Relaxed crystal structures

Na2PbBr4 (Cmmm), relaxed in HSEsol:
{"group": "Cmmm", "cell": {"a": 8.376, "b": 12.122, "c": 4.296}, "sites": [["Na", "4e", 0.25, 0.25, 0], ["Pb", "2c", 0.5, 0, 0.5], ["Br", "4g", 0.2502, 0, 0], ["Br", "4j", 0, 0.253, 0.5]]}

PbLa2Br2 (P-3m1), relaxed in HSEsol:
{"group": "P-3m1", "cell": {"a": 4.565, "c": 9.825}, "sites": [["Pb", "1a", 0, 0, 0], ["La", "2d", "1/3", "2/3", 0.1848], ["Br", "2d", "1/3", "2/3", 0.651]]}

TlPbBr3 (Cmcm), relaxed in HSEsol:
{"group": "Cmcm", "cell": {"a": 4.359, "b": 14.076, "c": 11.033}, "sites": [["Tl", "4c", 0, 0.2495, 0.25], ["Pb", "4a", 0, 0, 0], ["Br", "4c", 0, 0.9197, 0.25], ["Br", "8f", 0, 0.3587, 0.5562]]}

Pb2TeBr2 (P-3m1), relaxed in HSEsol:
{"group": "P-3m1", "cell": {"a": 4.491, "c": 10.076}, "sites": [["Pb", "2d", "1/3", "2/3", 0.1898], ["Te", "1a", 0, 0, 0], ["Br", "2d", "1/3", "2/3", 0.6552]]}

Pb2TeBr2 (C2/m), relaxed in HSEsol:
{"group": "C2/m", "cell": {"a": 15.271, "b": 4.317, "c": 14.87, "beta": 131.77}, "sites": [["Pb", "4i", 0.8888, 0, 1.0258], ["Pb", "4i", 0.8861, 0, 0.3374], ["Te", "4i", 0.375, 0, 0.1658], ["Br", "4i", 0.361, 0, 0.8473], ["Br", "4i", 0.353, 0, 0.4498]]}

Pb2TeBr2 (Pnma), relaxed in HSEsol:
{"group": "Pnma", "cell": {"a": 12.062, "b": 4.476, "c": 11.92}, "sites": [["Pb", "4c", 0.4983, 0.25, 0.1861], ["Pb", "4c", 0.6682, 0.75, 0.484], ["Br", "4c", 0.6168, 0.75, 0.0568], ["Br", "4c", 0.7175, 0.25, 0.3021], ["Te", "4c", 0.4459, 0.75, 0.3676]]}
